Relaxed structures from a DFT study of the reaction O-SiMe3* + Hf(NEtMe)4 → O-Hf(NEtMe)3* + SiMe3(NEtMe) (inhibitor's displacement; following O-H* + SiMe3(NMe2) → O-SiMe3* + HNMe2; the grafted Si is bonded to one O of the surface) on α-cristobalite SiO2(101) with 4.9 single silanols per nm²

They can include metastable forms and reference structures, such as a clean host or a free molecule. Learned potentials proposed many of the starting structures, and made any amorphous part.

A slab (C9H39HfN3O64Si32), relaxed in r2SCAN+rVV10 with the first 40 atoms held:
148
Lattice="12.8567 0 0 -2.0524 12.6918 0 0 0 30" pbc="T T F"
H 7.08 2.814 6
H 3.353 5.987 6
H -0.375 9.16 6
H 8.755 12.333 6
H 1.73 0.184 6.474
H 10.859 3.357 6.474
H 7.132 6.53 6.474
H 3.405 9.703 6.474
O 5.86 1.102 7.332
O 2.133 4.275 7.332
O 11.262 7.448 7.332
O 7.535 10.621 7.332
Si 6.589 2.542 7.355
Si 2.862 5.715 7.355
Si -0.866 8.888 7.355
Si 8.264 12.061 7.355
Si 2.254 0.294 7.843
O 9.266 0.518 7.774
Si 11.383 3.467 7.843
O 5.539 3.691 7.774
Si 7.656 6.64 7.843
O 1.812 6.864 7.774
Si 3.929 9.813 7.843
O 10.942 10.037 7.774
O 0 2.816 7.898
O 9.129 5.989 7.898
O 5.402 9.162 7.898
O 1.675 12.335 7.898
Si 5.232 0.017 8.345
O 2.383 1.84 8.29
Si 1.505 3.19 8.345
O 11.512 5.013 8.29
Si 10.634 6.363 8.345
O 7.785 8.186 8.29
Si 6.907 9.536 8.345
O 4.058 11.358 8.29
O 7.806 2.577 8.414
O 4.078 5.75 8.414
O 0.351 8.923 8.414
O 9.48 12.096 8.414
Si 9.106 1.719 8.854
O 10.407 2.676 8.865
Si 5.378 4.892 8.853
O 6.68 5.849 8.863
Si 1.651 8.064 8.853
O 2.953 9.021 8.863
Si 10.78 11.238 8.853
O -0.776 12.195 8.864
O 5.221 0.686 9.811
O 1.526 3.821 9.829
O 10.658 7 9.825
O 6.916 10.186 9.824
O 1.47 7.469 10.344
O 10.581 10.661 10.347
O 8.928 1.145 10.357
O 5.198 4.32 10.352
O 9.214 5.322 11.24
O 5.479 8.501 11.225
O 1.727 11.703 11.208
Si 4.548 0.433 11.254
O 0.075 2.159 11.258
Si 0.863 3.576 11.275
Si 9.99 6.745 11.265
Si 6.261 9.918 11.268
O 3.554 1.639 11.647
O -0.156 4.79 11.602
O 8.959 7.941 11.602
O 5.229 11.102 11.649
Si 9.405 1.347 11.893
Si 5.669 4.531 11.887
Si 1.94 7.702 11.878
Si 11.078 10.851 11.878
O 7.14 3.916 12.144
O 3.411 7.089 12.147
O -0.309 10.234 12.097
O 10.872 0.739 12.158
O 2.063 9.268 12.221
O 5.757 0.457 12.334
O 9.509 2.909 12.284
O 5.796 6.097 12.262
O -1.668 12.414 12.27
Si 12.425 1.108 12.392
O 2.008 3.601 12.412
Si 8.686 4.293 12.382
O 11.147 6.772 12.395
Si 4.958 7.471 12.371
O 7.428 9.941 12.387
Si 1.236 10.655 12.361
Si -0.379 5.917 12.745
Si 8.746 9.073 12.742
Si 5.001 12.283 12.724
O 8.345 0.552 12.831
Si 3.342 2.764 12.807
O 4.618 3.765 12.84
O 0.886 6.921 12.831
O 10.023 10.058 12.82
O 8.911 4.984 13.844
O 5.197 8.169 13.828
O 1.528 11.32 13.777
O -0.2 1.776 13.862
H 6.111 8.156 14.146
H 0.71 1.757 14.193
O 3.024 2.121 14.246
H 9.818 4.946 14.178
O -0.724 5.205 14.17
O 8.392 8.361 14.165
O 4.605 11.649 14.192
H 6.106 1.688 14.265
H 8.756 7.483 14.322
H -0.306 4.357 14.354
H 4.875 10.743 14.395
H 3.715 1.712 14.859
H -1.147 10.446 15.025
H 1.819 0.074 15.231
C 6.041 1.82 15.343
H 10.441 11.652 15.289
H 5.869 2.89 15.51
Hf 2.401 11.702 15.52
H 1.861 9.019 15.571
H 3.417 8.186 15.656
C -1.553 11.161 15.745
H 7.017 1.571 15.781
N 4.959 1.017 15.916
C -0.49 12.185 16.125
C 2.767 8.897 16.179
N 3.425 10.18 16.391
H 10.948 10.604 16.613
H 5.392 9.478 16.65
N 0.735 11.6 16.659
H 5.423 12.018 16.688
H 1.145 0.212 16.849
H 4.061 3.491 16.766
H 2.734 2.355 17.008
H 2.453 8.445 17.131
C 4.626 10.064 17.189
C 4.687 1.474 17.295
C 3.72 2.649 17.372
C 5.188 11.422 17.572
H 5.641 1.745 17.768
H 4.275 0.647 17.882
H -0.155 10.205 17.997
C 0.567 11.032 17.979
H 4.407 9.487 18.102
H 6.104 11.312 18.154
H 4.468 11.979 18.177
H 1.521 10.645 18.343
H 3.617 2.994 18.403
H 0.212 11.788 18.696

A slab (C9H39HfN3O64Si32), relaxed in r2SCAN+rVV10 with the first 40 atoms held:
148
Lattice="12.8567 0 0 -2.0524 12.6918 0 0 0 30" pbc="T T F"
H 7.08 2.814 6
H 3.353 5.987 6
H -0.375 9.16 6
H 8.755 12.333 6
H 1.73 0.184 6.474
H 10.859 3.357 6.474
H 7.132 6.53 6.474
H 3.405 9.703 6.474
O 5.86 1.102 7.332
O 2.133 4.275 7.332
O 11.262 7.448 7.332
O 7.535 10.621 7.332
Si 6.589 2.542 7.355
Si 2.862 5.715 7.355
Si -0.866 8.888 7.355
Si 8.264 12.061 7.355
Si 2.254 0.294 7.843
O 9.266 0.518 7.774
Si 11.383 3.467 7.843
O 5.539 3.691 7.774
Si 7.656 6.64 7.843
O 1.812 6.864 7.774
Si 3.929 9.813 7.843
O 10.942 10.037 7.774
O 0 2.816 7.898
O 9.129 5.989 7.898
O 5.402 9.162 7.898
O 1.675 12.335 7.898
Si 5.232 0.017 8.345
O 2.383 1.84 8.29
Si 1.505 3.19 8.345
O 11.512 5.013 8.29
Si 10.634 6.363 8.345
O 7.785 8.186 8.29
Si 6.907 9.536 8.345
O 4.058 11.358 8.29
O 7.806 2.577 8.414
O 4.078 5.75 8.414
O 0.351 8.923 8.414
O 9.48 12.096 8.414
Si 9.106 1.719 8.853
O 10.407 2.676 8.865
Si 5.378 4.892 8.854
O 6.68 5.849 8.863
Si 1.651 8.064 8.853
O 2.953 9.02 8.864
Si 10.78 11.238 8.854
O -0.776 12.194 8.864
O 5.224 0.693 9.808
O 1.531 3.827 9.825
O 10.658 6.997 9.827
O 6.914 10.185 9.825
O 1.47 7.469 10.344
O 8.926 1.143 10.355
O 5.196 4.319 10.353
O 10.58 10.663 10.351
Si 4.55 0.433 11.249
O 0.073 2.161 11.237
O 9.204 5.332 11.248
O 5.495 8.495 11.237
O 1.74 11.697 11.191
Si 0.863 3.578 11.268
Si 9.992 6.748 11.269
Si 6.268 9.916 11.274
O 3.547 1.63 11.645
O -0.156 4.79 11.595
O 8.975 7.956 11.606
O 5.231 11.095 11.659
Si 9.405 1.349 11.889
Si 5.664 4.522 11.891
Si 1.942 7.699 11.878
Si 11.083 10.859 11.88
O 10.875 0.743 12.149
O 7.137 3.91 12.145
O 3.414 7.09 12.143
O -0.303 10.244 12.092
O 2.064 9.266 12.221
O 5.761 0.459 12.327
O 9.51 2.912 12.277
O 5.792 6.087 12.271
Si 1.244 10.657 12.348
O -1.663 12.424 12.264
Si 12.427 1.117 12.378
O 2.006 3.597 12.406
Si 8.681 4.293 12.384
O 11.151 6.768 12.399
Si 4.961 7.465 12.377
O 7.44 9.951 12.387
Si -0.376 5.911 12.744
Si 8.759 9.085 12.748
Si 5.003 12.285 12.724
O 8.348 0.553 12.829
Si 3.333 2.752 12.809
O 4.614 3.75 12.841
O 0.889 6.917 12.83
O 10.035 10.072 12.837
O -0.193 1.8 13.839
O 8.906 4.974 13.85
O 5.192 8.16 13.837
O 1.546 11.336 13.757
H 0.711 1.758 14.184
O 3.01 2.102 14.242
H 9.813 4.937 14.183
O -0.713 5.19 14.166
H 6.107 8.152 14.155
O 8.401 8.37 14.169
O 4.6 11.666 14.198
H 6.166 1.631 14.282
H -0.318 4.326 14.325
H 8.767 7.493 14.326
H 4.86 10.759 14.41
H 3.717 1.716 14.867
H -0.481 12.248 14.994
C 6.061 1.811 15.349
H 5.929 2.892 15.459
H 1.869 9.037 15.541
Hf 2.382 11.742 15.505
H 3.429 8.22 15.688
H 7.005 1.543 15.843
N 4.92 1.076 15.903
C -0.615 11.981 16.047
H -1.286 11.106 16.06
C 2.755 8.932 16.18
H 12.657 0.677 16.304
N 3.396 10.223 16.395
N 0.682 11.599 16.597
H 1.383 1.342 16.736
H 5.353 9.525 16.727
H 5.397 12.059 16.702
C 0.758 0.447 16.773
H 2.979 2.923 16.787
H 4.55 3.719 16.814
H 2.416 8.489 17.128
C 4.573 10.124 17.229
C 4.621 1.582 17.258
C 3.944 2.949 17.294
C 5.126 11.49 17.594
H 0.568 0.211 17.821
H 3.976 0.86 17.767
H 5.558 1.632 17.833
C 0.578 11.052 17.935
H -0.185 10.26 17.982
H 4.327 9.57 18.15
H 1.534 10.624 18.241
H 6.018 11.397 18.214
H 4.385 12.067 18.154
H 3.781 3.256 18.329
H 0.303 11.81 18.682

A slab (C9H39HfN3O64Si32), relaxed in r2SCAN+rVV10 with the first 40 atoms held:
148
Lattice="12.8567 0 0 -2.0524 12.6918 0 0 0 30" pbc="T T F"
H 7.08 2.814 6
H 3.353 5.987 6
H -0.375 9.16 6
H 8.755 12.333 6
H 1.73 0.184 6.474
H 10.859 3.357 6.474
H 7.132 6.53 6.474
H 3.405 9.703 6.474
O 5.86 1.102 7.332
O 2.133 4.275 7.332
O 11.262 7.448 7.332
O 7.535 10.621 7.332
Si 6.589 2.542 7.355
Si 2.862 5.715 7.355
Si -0.866 8.888 7.355
Si 8.264 12.061 7.355
Si 2.254 0.294 7.843
O 9.266 0.518 7.774
Si 11.383 3.467 7.843
O 5.539 3.691 7.774
Si 7.656 6.64 7.843
O 1.812 6.864 7.774
Si 3.929 9.813 7.843
O 10.942 10.037 7.774
O 0 2.816 7.898
O 9.129 5.989 7.898
O 5.402 9.162 7.898
O 1.675 12.335 7.898
Si 5.232 0.017 8.345
O 2.383 1.84 8.29
Si 1.505 3.19 8.345
O 11.512 5.013 8.29
Si 10.634 6.363 8.345
O 7.785 8.186 8.29
Si 6.907 9.536 8.345
O 4.058 11.358 8.29
O 7.806 2.577 8.414
O 4.078 5.75 8.414
O 0.351 8.923 8.414
O 9.48 12.096 8.414
Si 9.107 1.719 8.852
O 10.407 2.677 8.864
Si 5.378 4.892 8.852
O 6.679 5.85 8.863
Si 1.651 8.063 8.851
O 2.952 9.021 8.863
Si 10.781 11.238 8.853
O -0.776 12.196 8.863
O 5.221 0.685 9.812
O 1.523 3.828 9.825
O 10.655 7.002 9.825
O 6.907 10.185 9.826
O 5.2 4.313 10.35
O 1.472 7.456 10.336
O 10.592 10.661 10.349
O 8.936 1.14 10.354
O 9.19 5.348 11.246
O 5.464 8.523 11.247
O 1.712 11.726 11.223
Si 4.541 0.451 11.255
O 0.068 2.177 11.259
Si 0.857 3.594 11.271
Si 9.981 6.762 11.265
Si 6.254 9.933 11.275
O 3.553 1.665 11.635
O -0.162 4.809 11.594
O 8.963 7.97 11.597
O 5.232 11.127 11.659
Si 9.412 1.363 11.887
Si 5.667 4.536 11.884
Si 1.939 7.705 11.868
Si 11.085 10.864 11.881
O -0.307 10.246 12.121
O 10.876 0.753 12.171
O 7.135 3.918 12.153
O 5.798 6.105 12.239
O 3.406 7.09 12.154
O 2.066 9.277 12.177
O 5.748 0.475 12.339
O 9.517 2.929 12.256
O -1.661 12.431 12.255
Si 12.431 1.123 12.393
O 2.003 3.624 12.406
Si 8.681 4.303 12.382
O 11.136 6.781 12.399
Si 4.953 7.471 12.379
O 7.424 9.959 12.392
Si 1.244 10.659 12.367
Si -0.385 5.932 12.74
Si 8.747 9.096 12.741
Si 5.002 12.314 12.724
O 8.345 0.583 12.829
Si 3.333 2.782 12.803
O 4.61 3.783 12.841
O 0.876 6.94 12.824
O 10.02 10.084 12.822
O 5.191 8.137 13.849
O 1.571 11.29 13.791
O -0.179 1.782 13.864
O 8.913 4.972 13.851
H 0.738 1.774 14.178
O 3.01 2.128 14.234
H 9.824 4.94 14.175
O -0.721 5.217 14.167
H 6.108 8.132 14.158
O 8.393 8.385 14.166
O 4.604 11.709 14.206
H 6.109 1.724 14.261
H 8.798 7.531 14.349
H -0.293 4.374 14.351
H 4.985 10.874 14.504
H 2.653 8.665 14.731
H 3.708 1.73 14.862
H -1.11 10.398 15.05
H 1.847 0.034 15.189
C 6.026 1.86 15.337
H 10.476 11.607 15.282
H 5.88 2.934 15.499
Hf 2.442 11.737 15.52
H 6.985 1.583 15.796
C 2.369 8.457 15.766
C -1.517 11.131 15.75
N 4.908 1.088 15.889
H 2.264 7.376 15.865
H 1.391 8.91 15.956
C -0.457 12.17 16.099
H 4.379 8.486 16.523
N 3.589 10.428 16.576
H 10.986 10.599 16.635
N 0.772 11.61 16.649
H 4.184 3.624 16.743
C 3.422 8.995 16.717
H 1.176 0.216 16.803
H 2.762 2.597 16.927
H 5.623 10.509 17.182
C 4.628 1.555 17.264
C 3.757 2.804 17.325
H 4.745 12.04 17.289
C 4.645 10.957 17.418
H 4.131 0.757 17.822
H 5.584 1.747 17.772
H 3.149 8.749 17.758
H -0.091 10.204 17.992
C 0.602 11.055 17.974
H 3.651 3.144 18.357
H 1.562 10.706 18.358
H 4.453 10.769 18.485
H 0.208 11.807 18.675

A slab (C9H39HfN3O64Si32), relaxed in r2SCAN+rVV10 with the first 40 atoms held:
148
Lattice="12.8567 0 0 -2.0524 12.6918 0 0 0 30" pbc="T T F"
H 7.08 2.814 6
H 3.353 5.987 6
H -0.375 9.16 6
H 8.755 12.333 6
H 1.73 0.184 6.474
H 10.859 3.357 6.474
H 7.132 6.53 6.474
H 3.405 9.703 6.474
O 5.86 1.102 7.332
O 2.133 4.275 7.332
O 11.262 7.448 7.332
O 7.535 10.621 7.332
Si 6.589 2.542 7.355
Si 2.862 5.715 7.355
Si -0.866 8.888 7.355
Si 8.264 12.061 7.355
Si 2.254 0.294 7.843
O 9.266 0.518 7.774
Si 11.383 3.467 7.843
O 5.539 3.691 7.774
Si 7.656 6.64 7.843
O 1.812 6.864 7.774
Si 3.929 9.813 7.843
O 10.942 10.037 7.774
O 0 2.816 7.898
O 9.129 5.989 7.898
O 5.402 9.162 7.898
O 1.675 12.335 7.898
Si 5.232 0.017 8.345
O 2.383 1.84 8.29
Si 1.505 3.19 8.345
O 11.512 5.013 8.29
Si 10.634 6.363 8.345
O 7.785 8.186 8.29
Si 6.907 9.536 8.345
O 4.058 11.358 8.29
O 7.806 2.577 8.414
O 4.078 5.75 8.414
O 0.351 8.923 8.414
O 9.48 12.096 8.414
Si 9.104 1.72 8.848
Si 10.774 11.238 8.85
O 10.407 2.673 8.865
Si 5.378 4.893 8.854
O 6.681 5.848 8.863
Si 1.65 8.069 8.863
O 2.958 9.016 8.862
O -0.774 12.186 8.866
O 5.28 0.618 9.841
O 1.541 3.81 9.832
O 10.657 6.992 9.831
O 6.954 10.172 9.82
O 8.883 1.149 10.342
O 10.512 10.669 10.338
O 5.197 4.337 10.361
O 1.453 7.566 10.39
O 0.05 2.151 11.224
O 9.19 5.322 11.239
O 5.467 8.503 11.213
Si 6.256 9.918 11.242
Si 4.584 0.392 11.278
Si 0.877 3.546 11.276
Si 9.986 6.734 11.269
O 1.727 11.678 11.26
O 5.234 11.131 11.537
O 3.607 1.64 11.556
O -0.127 4.776 11.595
O 8.967 7.94 11.61
Si 9.374 1.343 11.87
Si 5.637 4.543 11.905
Si 1.891 7.766 11.942
Si 11.016 10.851 11.863
O -0.377 10.207 12.016
O 10.841 0.715 12.07
O 7.114 3.947 12.179
O 3.372 7.168 12.176
O 9.487 2.905 12.272
O 5.731 6.109 12.302
O -1.701 12.407 12.278
O 5.732 0.37 12.436
Si 12.384 1.106 12.356
O 2.015 3.532 12.419
Si 8.672 4.292 12.384
O 11.136 6.726 12.407
Si 4.927 7.505 12.379
O 1.975 9.313 12.413
O 7.398 9.928 12.388
Si 1.117 10.693 12.408
Si -0.38 5.881 12.749
Si 8.719 9.067 12.746
Si 5.033 12.214 12.723
O 8.318 0.566 12.82
Si 3.357 2.684 12.784
O 4.595 3.749 12.845
O 9.983 10.071 12.841
O 0.856 6.918 12.856
O -0.258 1.795 13.803
O 8.919 4.974 13.85
O 5.172 8.242 13.822
O 1.152 11.475 13.809
O 3.216 1.889 14.149
H 6.088 8.236 14.136
H 4.871 10.464 14.104
O 4.884 11.43 14.138
H -0.374 4.211 14.232
H 9.838 4.954 14.153
O -0.701 5.117 14.157
O 8.367 8.341 14.165
H 8.7 7.445 14.287
H 0.398 1.349 14.404
H 5.452 1.584 15.015
Hf 3.151 0.133 15.242
H 5.484 3.953 15.309
H -1.429 11.31 15.531
H 2.841 10.584 15.561
H 10.097 12.469 15.625
N 1.226 0.613 15.843
N 5.099 1.26 15.916
C -1.777 12.212 16.042
H 4.525 12.456 16.029
H 1.4 2.674 16.087
H -0.218 2.051 16.35
H 3.645 2.725 16.378
C 5.556 3.684 16.365
C 0.844 1.845 16.541
C 6.195 0.58 16.635
H 6.602 3.485 16.603
H 1.956 9.485 16.616
C 2.414 10.483 16.562
C 4.672 2.485 16.658
N 1.422 11.521 16.816
H 7.011 1.274 16.853
H 5.237 4.545 16.953
H -1.919 11.952 17.097
H 3.256 10.5 17.268
H 5.797 0.183 17.566
H 4.681 2.226 17.719
C 1.077 1.841 18.049
C 0.844 11.39 18.139
H -0.075 11.976 18.177
H 2.133 1.692 18.288
H 0.554 10.339 18.307
H 0.508 1.051 18.541
H 0.761 2.793 18.48
H 4.026 0.211 19.207
H 2.691 11.289 19.302
C 1.746 11.837 19.288
H 1.256 11.671 20.251
